Relaxed surfaces of LaCaCuCoGe2N2 (Pmm2)

Miller indices refer to the conventional cell with roughly a = 3.8 Å, b = 3.8 Å, c = 8.7 Å. A slab's termination, or an adsorbate's site, needn't be the most stable one. Unless it was free, the lattice is the bulk crystal's, which may come from another functional.

A (111) slab with H added as an adsorbate (Ca6Co6Cu6Ge12HLa6N12), relaxed in RPBE with the first 26 atoms held:
49
Lattice="5.4122 0 0 -0.0039 18.7061 0 0 0 22.5731" pbc="T T F"
Ge 0.101 4.861 6.549
Ge 2.805 14.214 6.549
La 2.732 6.603 7.154
N 5.39 6.639 7.242
La 0.024 15.957 7.154
N 2.682 15.992 7.242
Cu 4.017 3.154 7.4
Cu 1.309 12.507 7.4
Co 1.253 3.169 7.624
Co 3.957 12.522 7.624
N 2.719 8.753 7.93
N 0.011 18.106 7.93
Ca 5.403 8.926 7.968
Ca 2.695 18.279 7.968
Ge 5.355 1.269 8.219
Ge 2.647 10.622 8.219
Ge 2.71 4.031 9.16
Ge 0.002 13.384 9.16
La 0.004 5.758 9.682
N 2.71 5.873 9.717
La 2.708 15.111 9.682
N 0.002 15.226 9.717
Cu 1.358 2.263 10.04
Co 4.064 2.262 10.039
Co 1.356 11.615 10.039
Cu 4.062 11.616 10.04
N 0.029 8.076 10.376
Ca 2.716 8.227 10.379
N 2.742 17.402 10.368
Ca 0.015 17.55 10.397
Ge 2.756 0.493 10.925
Ge 0.04 9.871 10.947
Ge 5.373 3.262 11.892
Ge 2.667 12.595 11.865
N 0.069 5.174 12.136
N 2.791 14.489 12.14
La 2.689 5.029 12.271
La 5.382 14.293 12.302
Co 1.308 1.383 12.464
Co 4.074 10.828 12.576
Cu 4.01 1.417 12.727
Ca 0.04 7.437 12.799
Ca 2.755 16.758 12.8
N 2.705 7.323 12.852
Cu 1.218 10.873 12.85
N 0.001 16.615 12.858
Ge 2.839 9.104 13.405
Ge 0.14 18.381 13.438
H 5.171 11.673 13.463

A (111) slab with H added as an adsorbate (Ca6Co6Cu6Ge12HLa6N12), relaxed in RPBE with the first 26 atoms held:
49
Lattice="5.4122 0 0 -0.0039 18.7061 0 0 0 22.5731" pbc="T T F"
Ge 2.824 9.039 6.619
Ge 0.116 18.392 6.619
N 2.689 7.27 7.213
N 5.393 16.623 7.213
Ca 0.033 7.418 7.264
Ca 2.737 16.771 7.264
Cu 3.987 1.406 7.372
Cu 1.279 10.759 7.372
Co 1.291 1.377 7.61
Co 3.995 10.73 7.61
La 2.68 4.991 7.793
La 5.385 14.344 7.793
N 0.056 5.157 7.931
N 2.76 14.51 7.931
Ge 5.365 3.252 8.183
Ge 2.657 12.605 8.183
Ge 2.712 0.475 9.16
Ge 0.004 9.828 9.16
N 0.004 8.034 9.703
Ca 2.71 8.187 9.656
N 2.708 17.387 9.703
Ca 0.002 17.54 9.656
Cu 1.358 2.263 10.034
Co 4.064 2.262 10.034
Co 1.356 11.615 10.034
Cu 4.062 11.616 10.034
La 0.009 5.725 10.395
N 2.737 5.879 10.385
La 2.71 15.03 10.382
N 0.015 15.194 10.399
Ge 2.734 4.033 10.915
Ge 0.026 13.344 10.955
Ge 2.658 10.638 11.841
Ge 5.359 1.259 11.854
N 2.733 8.775 12.141
Ca 5.4 8.976 12.127
N 0.017 18.092 12.143
Ca 2.701 18.235 12.087
Co 1.263 3.165 12.446
Co 4.049 12.414 12.58
Cu 4.032 3.149 12.677
N 5.398 6.638 12.832
Cu 1.213 12.372 12.84
N 2.695 15.923 12.822
La 2.744 6.627 12.915
La 0.02 15.937 12.912
H 5.163 11.558 13.43
Ge 0.118 4.864 13.524
Ge 2.81 14.131 13.482

A (111) slab with H added as an adsorbate (Ca6Co6Cu6Ge12HLa6N12), relaxed in RPBE with the first 26 atoms held:
49
Lattice="5.4122 0 0 -0.0039 18.7061 0 0 0 22.5731" pbc="T T F"
Ge 2.824 9.039 6.619
Ge 0.116 18.392 6.619
N 2.689 7.27 7.213
N 5.393 16.623 7.213
Ca 0.033 7.418 7.264
Ca 2.737 16.771 7.264
Cu 3.987 1.406 7.372
Cu 1.279 10.759 7.372
Co 1.291 1.377 7.61
Co 3.995 10.73 7.61
La 2.68 4.991 7.793
La 5.385 14.344 7.793
N 0.056 5.157 7.931
N 2.76 14.51 7.931
Ge 5.365 3.252 8.183
Ge 2.657 12.605 8.183
Ge 2.712 0.475 9.16
Ge 0.004 9.828 9.16
N 0.004 8.034 9.703
Ca 2.71 8.187 9.656
N 2.708 17.387 9.703
Ca 0.002 17.54 9.656
Cu 1.358 2.263 10.034
Co 4.064 2.262 10.034
Co 1.356 11.615 10.034
Cu 4.062 11.616 10.034
La 0.016 5.702 10.404
N 2.734 5.864 10.38
La 2.716 15.038 10.409
N 0.045 15.272 10.491
Ge 2.746 4.021 10.927
Ge 0.03 13.367 10.895
Ge 5.317 1.45 11.843
Ge 2.666 10.632 11.855
N 2.743 8.765 12.129
Ca 0.011 8.918 12.085
Ca 2.717 18.242 12.088
N 5.4 18.191 12.353
Co 1.319 3.216 12.533
Co 3.987 12.523 12.453
Cu 1.322 12.499 12.678
Cu 3.993 3.244 12.799
N 0.04 6.656 12.816
N 2.65 15.958 12.813
La 2.75 6.618 12.918
La 0.05 15.725 12.938
H 0.079 18.376 13.372
Ge 0.139 4.914 13.595
Ge 2.801 14.182 13.573
